Relaxed surfaces of Ce3Zr9C8N4 (Pmm2)

Miller indices refer to the conventional cell with roughly a = 6.8 Å, b = 3.4 Å, c = 14.5 Å. A slab's termination, or an adsorbate's site, needn't be the most stable one. Unless it was free, the lattice is the bulk crystal's, which may come from another functional.

A (001) slab (16 C, 6 Ce, 8 N and 18 Zr atoms, net moment 1.1 μB), relaxed in r2SCAN with the first 32 atoms held:
48
Lattice="3.3682 0 0 0 6.7637 0 0 0 42.2299" pbc="T T F"
C 0 0 12.836
C 0 3.382 12.832
Zr 1.684 1.682 12.874
Zr 1.684 5.082 12.874
Zr 0 0 15.182
C 1.684 1.692 15.202
Zr 0 3.382 15.186
C 1.684 5.072 15.202
Zr 1.684 1.703 17.499
Zr 1.684 5.061 17.499
C 0 0 17.556
C 0 3.382 17.57
Zr 0 3.382 19.843
N 1.684 1.825 19.882
N 1.684 4.939 19.882
Ce 0 0 19.955
N 0 3.382 22.275
Ce 1.684 1.702 22.474
Ce 1.684 5.062 22.474
N 0 0 22.646
Zr 0 0 25.02
C 1.684 1.705 24.961
C 1.684 5.058 24.961
Zr 0 3.382 25.091
C 0 0 27.321
C 0 3.382 27.317
Zr 1.684 1.682 27.359
Zr 1.684 5.082 27.359
Zr 0 0 29.667
C 1.684 1.692 29.687
Zr 0 3.382 29.671
C 1.684 5.072 29.687
Ce 1.684 1.692 8.047
Ce 1.684 5.072 8.047
N 0 0 8.238
N 0 3.382 8.238
Zr 0 0 10.545
C 1.684 1.69 10.458
C 1.684 5.074 10.458
Zr 0 3.382 10.552
Zr 1.684 1.671 31.978
Zr 1.684 5.093 31.978
C 0 0 32.085
C 0 3.382 32.052
Zr 0 3.382 34.181
N 1.684 1.844 34.326
N 1.684 4.92 34.326
Ce 0 0 34.52

A (110) slab (64 C, 24 Ce, 32 N and 72 Zr atoms), relaxed in r2SCAN with the first 72 atoms held:
192
Lattice="7.556 0 0 0 28.9699 0 0 0 26.9459" pbc="T T F"
N 3.671 13.126 11.499
N 3.671 27.611 11.499
Ce 3.78 1.233 11.554
C 3.777 3.72 11.552
Zr 3.798 6.117 11.563
C 3.789 8.446 11.558
Zr 3.779 10.742 11.553
Ce 3.78 15.718 11.554
C 3.777 18.205 11.552
Zr 3.798 20.602 11.563
C 3.789 22.931 11.558
Zr 3.779 25.227 11.553
N 1.526 1.034 12.313
Zr 1.526 3.85 12.313
C 1.526 6.076 12.313
Zr 1.526 8.43 12.313
C 1.526 10.814 12.313
Zr 1.526 13.087 12.313
N 1.526 15.519 12.313
Zr 1.526 18.335 12.313
C 1.526 20.561 12.313
Zr 1.526 22.915 12.313
C 1.526 25.298 12.313
Zr 1.526 27.572 12.313
Ce 6.827 1.233 13.071
C 6.83 3.72 13.073
Zr 6.809 6.117 13.062
C 6.818 8.446 13.067
Zr 6.828 10.742 13.072
N 6.937 13.126 13.126
Ce 6.827 15.718 13.071
C 6.83 18.205 13.073
Zr 6.809 20.602 13.062
C 6.818 22.931 13.067
Zr 6.828 25.227 13.072
N 6.937 27.611 13.126
N 4.553 1.405 13.82
Zr 4.553 3.779 13.82
C 4.553 6.08 13.82
Zr 4.553 8.426 13.82
C 4.553 10.8 13.82
Ce 4.553 13.199 13.82
N 4.553 15.89 13.82
Zr 4.553 18.264 13.82
C 4.553 20.565 13.82
Zr 4.553 22.911 13.82
C 4.553 25.284 13.82
Ce 4.553 27.684 13.82
N 2.169 13.126 14.514
N 2.169 27.611 14.514
Ce 2.279 1.233 14.569
C 2.276 3.72 14.567
Zr 2.297 6.117 14.578
C 2.288 8.446 14.573
Zr 2.278 10.742 14.568
Ce 2.279 15.718 14.569
C 2.276 18.205 14.567
Zr 2.297 20.602 14.578
C 2.288 22.931 14.573
Zr 2.278 25.227 14.568
N 0.024 1.034 15.328
Zr 0.024 3.85 15.328
C 0.024 6.076 15.328
Zr 0.024 8.43 15.328
C 0.024 10.814 15.328
Zr 0.024 13.087 15.328
N 0.024 15.519 15.328
Zr 0.024 18.335 15.328
C 0.024 20.561 15.328
Zr 0.024 22.915 15.328
C 0.024 25.298 15.328
Zr 0.024 27.572 15.328
Ce 7.428 12.971 7.584
Ce 7.428 27.456 7.584
N 7.282 1.607 7.811
N 7.282 16.092 7.811
Zr 7.332 3.833 7.932
C 7.339 6.094 7.926
Zr 7.34 8.42 7.946
C 7.337 10.724 7.902
Zr 7.332 18.318 7.932
C 7.339 20.579 7.926
Zr 7.34 22.905 7.946
C 7.337 25.209 7.902
Ce 5.189 1.262 8.329
Ce 5.189 15.747 8.329
C 5.272 3.757 8.627
C 5.294 8.444 8.649
N 5.268 13.105 8.553
C 5.272 18.242 8.627
C 5.294 22.929 8.649
N 5.268 27.59 8.553
Zr 5.296 6.123 8.741
Zr 5.296 20.608 8.741
Zr 5.286 10.74 8.753
Zr 5.286 25.225 8.753
N 3.131 0.924 9.293
N 3.131 15.409 9.293
Zr 3.115 3.892 9.438
C 3.098 6.069 9.38
Zr 3.12 8.429 9.433
C 3.086 10.829 9.356
Zr 3.125 13.074 9.448
Zr 3.115 18.377 9.438
C 3.098 20.554 9.38
Zr 3.12 22.914 9.433
C 3.086 25.314 9.356
Zr 3.125 27.559 9.448
Ce 0.828 1.212 9.777
Ce 0.828 15.697 9.777
C 0.777 3.726 9.919
C 0.783 8.441 9.938
N 0.897 13.121 9.89
C 0.777 18.211 9.919
C 0.783 22.926 9.938
N 0.897 27.606 9.89
Zr 0.775 6.122 9.994
Zr 0.809 10.746 9.989
Zr 0.775 20.607 9.994
Zr 0.809 25.231 9.989
N 6.05 1.309 10.639
N 6.05 15.794 10.639
C 6.058 6.075 10.846
C 6.056 10.789 10.827
Ce 6.128 13.242 10.809
C 6.058 20.559 10.846
C 6.056 25.274 10.827
Ce 6.128 27.727 10.809
Zr 6.064 3.747 10.86
Zr 6.064 8.426 10.905
Zr 6.064 18.232 10.86
Zr 6.064 22.911 10.905
Zr 5.29 6.116 15.983
C 5.311 8.444 16.048
Zr 5.298 10.734 15.989
Zr 5.29 20.601 15.983
C 5.311 22.928 16.048
Zr 5.298 25.219 15.989
Ce 5.285 1.248 16.103
C 5.318 3.74 16.07
Ce 5.285 15.733 16.103
C 5.318 18.225 16.07
N 5.416 13.136 16.178
N 5.416 27.621 16.178
Zr 3.017 8.422 16.904
Zr 3.017 22.907 16.904
Zr 3.022 3.761 16.95
C 3.028 6.078 16.958
C 3.038 10.785 16.963
Ce 2.961 13.227 17.015
Zr 3.022 18.246 16.95
C 3.028 20.563 16.958
C 3.038 25.27 16.963
Ce 2.961 27.712 17.015
N 3.072 1.355 17.17
N 3.072 15.84 17.17
Zr 0.675 10.733 17.447
Zr 0.675 25.218 17.447
C 0.7 3.728 17.511
Zr 0.696 6.113 17.462
C 0.708 8.452 17.514
N 0.616 13.098 17.492
C 0.7 18.213 17.511
Zr 0.696 20.598 17.462
C 0.708 22.936 17.514
N 0.616 27.583 17.492
Ce 0.716 1.252 17.732
Ce 0.716 15.737 17.732
Zr 6.069 3.845 18.141
Zr 6.074 8.42 18.147
Zr 6.069 18.33 18.141
Zr 6.074 22.905 18.147
C 6.067 6.085 18.235
C 6.08 10.803 18.236
Zr 6.058 13.072 18.173
C 6.067 20.57 18.235
C 6.08 25.287 18.236
Zr 6.058 27.557 18.173
N 6.018 1.083 18.397
N 6.018 15.568 18.397
Zr 4.044 10.732 18.943
Zr 4.044 25.217 18.943
C 4.053 3.792 18.999
Zr 4.016 6.108 18.951
C 4.026 8.453 18.974
N 4.085 12.995 18.965
C 4.053 18.277 18.999
Zr 4.016 20.593 18.951
C 4.026 22.938 18.974
N 4.085 27.48 18.965
Ce 4.033 1.355 19.351
Ce 4.033 15.84 19.351

A (110) slab (64 C, 24 Ce, 32 N and 72 Zr atoms), relaxed in r2SCAN with the first 72 atoms held:
192
Lattice="7.556 0 0 0 28.9699 0 0 0 26.8904" pbc="T T F"
Ce 0.773 1.233 11.564
C 0.776 3.72 11.565
Zr 0.755 6.117 11.555
C 0.764 8.446 11.559
Zr 0.774 10.742 11.564
N 0.883 13.126 11.618
Ce 0.773 15.718 11.564
C 0.776 18.205 11.565
Zr 0.755 20.602 11.555
C 0.764 22.931 11.559
Zr 0.774 25.227 11.564
N 0.883 27.611 11.618
N 6.055 1.405 12.313
Zr 6.055 3.779 12.313
C 6.055 6.08 12.313
Zr 6.055 8.426 12.313
C 6.055 10.8 12.313
Ce 6.055 13.199 12.313
N 6.055 15.89 12.313
Zr 6.055 18.264 12.313
C 6.055 20.565 12.313
Zr 6.055 22.911 12.313
C 6.055 25.284 12.313
Ce 6.055 27.684 12.313
N 3.671 13.126 13.007
N 3.671 27.611 13.007
Ce 3.78 1.233 13.061
C 3.777 3.72 13.06
Zr 3.798 6.117 13.07
C 3.789 8.446 13.066
Zr 3.779 10.742 13.061
Ce 3.78 15.718 13.061
C 3.777 18.205 13.06
Zr 3.798 20.602 13.07
C 3.789 22.931 13.066
Zr 3.779 25.227 13.061
N 1.526 1.034 13.82
Zr 1.526 3.85 13.82
C 1.526 6.076 13.82
Zr 1.526 8.43 13.82
C 1.526 10.814 13.82
Zr 1.526 13.087 13.82
N 1.526 15.519 13.82
Zr 1.526 18.335 13.82
C 1.526 20.561 13.82
Zr 1.526 22.915 13.82
C 1.526 25.298 13.82
Zr 1.526 27.572 13.82
Ce 6.827 1.233 14.579
C 6.83 3.72 14.58
Zr 6.809 6.117 14.57
C 6.818 8.446 14.574
Zr 6.828 10.742 14.579
N 6.937 13.126 14.633
Ce 6.827 15.718 14.579
C 6.83 18.205 14.58
Zr 6.809 20.602 14.57
C 6.818 22.931 14.574
Zr 6.828 25.227 14.579
N 6.937 27.611 14.633
N 4.553 1.405 15.328
Zr 4.553 3.779 15.328
C 4.553 6.08 15.328
Zr 4.553 8.426 15.328
C 4.553 10.8 15.328
Ce 4.553 13.199 15.328
N 4.553 15.89 15.328
Zr 4.553 18.264 15.328
C 4.553 20.565 15.328
Zr 4.553 22.911 15.328
C 4.553 25.284 15.328
Ce 4.553 27.684 15.328
N 4.321 0.709 7.811
N 4.321 15.194 7.811
Zr 4.358 4.002 7.909
C 4.332 6.1 7.914
C 4.333 10.792 7.921
Zr 4.358 18.487 7.909
C 4.332 20.585 7.914
C 4.333 25.277 7.921
Zr 4.328 8.435 7.955
Zr 4.248 13.037 7.988
Zr 4.328 22.92 7.955
Zr 4.248 27.522 7.988
Ce 2.22 1.263 8.352
Ce 2.22 15.748 8.352
C 2.333 3.772 8.612
C 2.333 18.257 8.612
C 2.291 8.436 8.651
N 2.328 13.057 8.66
C 2.291 22.921 8.651
N 2.328 27.542 8.66
Zr 2.251 6.132 8.751
Zr 2.281 10.714 8.766
Zr 2.251 20.617 8.751
Zr 2.281 25.199 8.766
Ce 0.031 13.133 9.208
Ce 0.031 27.618 9.208
N 0.116 1.469 9.31
N 0.116 15.954 9.31
Zr 0.115 3.796 9.447
C 0.083 6.074 9.374
Zr 0.09 8.431 9.439
C 0.077 10.774 9.372
Zr 0.115 18.281 9.447
C 0.083 20.559 9.374
Zr 0.09 22.916 9.439
C 0.077 25.259 9.372
Ce 5.331 1.23 9.797
Ce 5.331 15.715 9.797
C 5.3 3.757 9.889
C 5.31 8.441 9.943
N 5.123 13.113 9.909
C 5.3 18.242 9.889
C 5.31 22.926 9.943
N 5.123 27.597 9.909
Zr 5.339 6.125 10.03
Zr 5.307 10.734 10.007
Zr 5.339 20.61 10.03
Zr 5.307 25.219 10.007
N 3.019 1.132 10.664
N 3.019 15.617 10.664
C 3.031 6.077 10.849
C 3.021 10.811 10.847
C 3.031 20.562 10.849
C 3.021 25.296 10.847
Zr 3.058 3.795 10.855
Zr 3.043 8.423 10.909
Zr 2.994 13.103 10.882
Zr 3.058 18.28 10.855
Zr 3.043 22.908 10.909
Zr 2.994 27.588 10.882
Zr 2.272 6.121 15.985
C 2.283 8.448 16.041
Zr 2.271 10.761 16.006
Zr 2.272 20.606 15.985
C 2.283 22.933 16.041
Zr 2.271 25.245 16.006
Ce 2.222 1.223 16.116
C 2.269 3.735 16.058
N 2.188 13.161 16.112
Ce 2.222 15.708 16.116
C 2.269 18.219 16.058
N 2.188 27.645 16.112
Zr 7.54 3.812 16.898
C 7.55 6.085 16.94
Zr 7.541 8.422 16.886
C 0.018 10.806 16.926
Zr 7.54 18.297 16.898
C 7.55 20.57 16.94
Zr 7.541 22.907 16.886
C 0.018 25.291 16.926
Zr 0.004 13.062 17.012
Zr 0.004 27.547 17.012
N 0.026 1.241 17.131
N 0.026 15.726 17.131
Zr 5.224 10.723 17.44
Zr 5.224 25.208 17.44
C 5.232 3.739 17.523
Zr 5.21 6.103 17.454
C 5.237 8.456 17.514
N 5.371 13.087 17.492
C 5.232 18.224 17.523
Zr 5.21 20.588 17.454
C 5.237 22.941 17.514
N 5.371 27.571 17.492
Ce 5.266 1.332 17.719
Ce 5.266 15.817 17.719
Zr 3.011 3.81 18.139
Zr 3.044 8.418 18.142
Zr 3.011 18.295 18.139
Zr 3.044 22.903 18.142
C 3.025 6.092 18.232
C 3.025 20.577 18.232
C 3.034 10.768 18.252
C 3.034 25.253 18.252
N 2.93 1.441 18.434
N 2.93 15.926 18.434
Ce 3.086 13.201 18.468
Ce 3.086 27.686 18.468
Zr 0.979 6.118 18.941
Zr 0.978 10.698 18.926
N 0.946 12.939 18.922
Zr 0.979 20.603 18.941
Zr 0.978 25.183 18.926
N 0.946 27.424 18.922
C 0.966 3.821 18.976
C 0.981 8.444 18.957
C 0.966 18.306 18.976
C 0.981 22.929 18.957
Ce 0.895 1.492 19.325
Ce 0.895 15.977 19.325
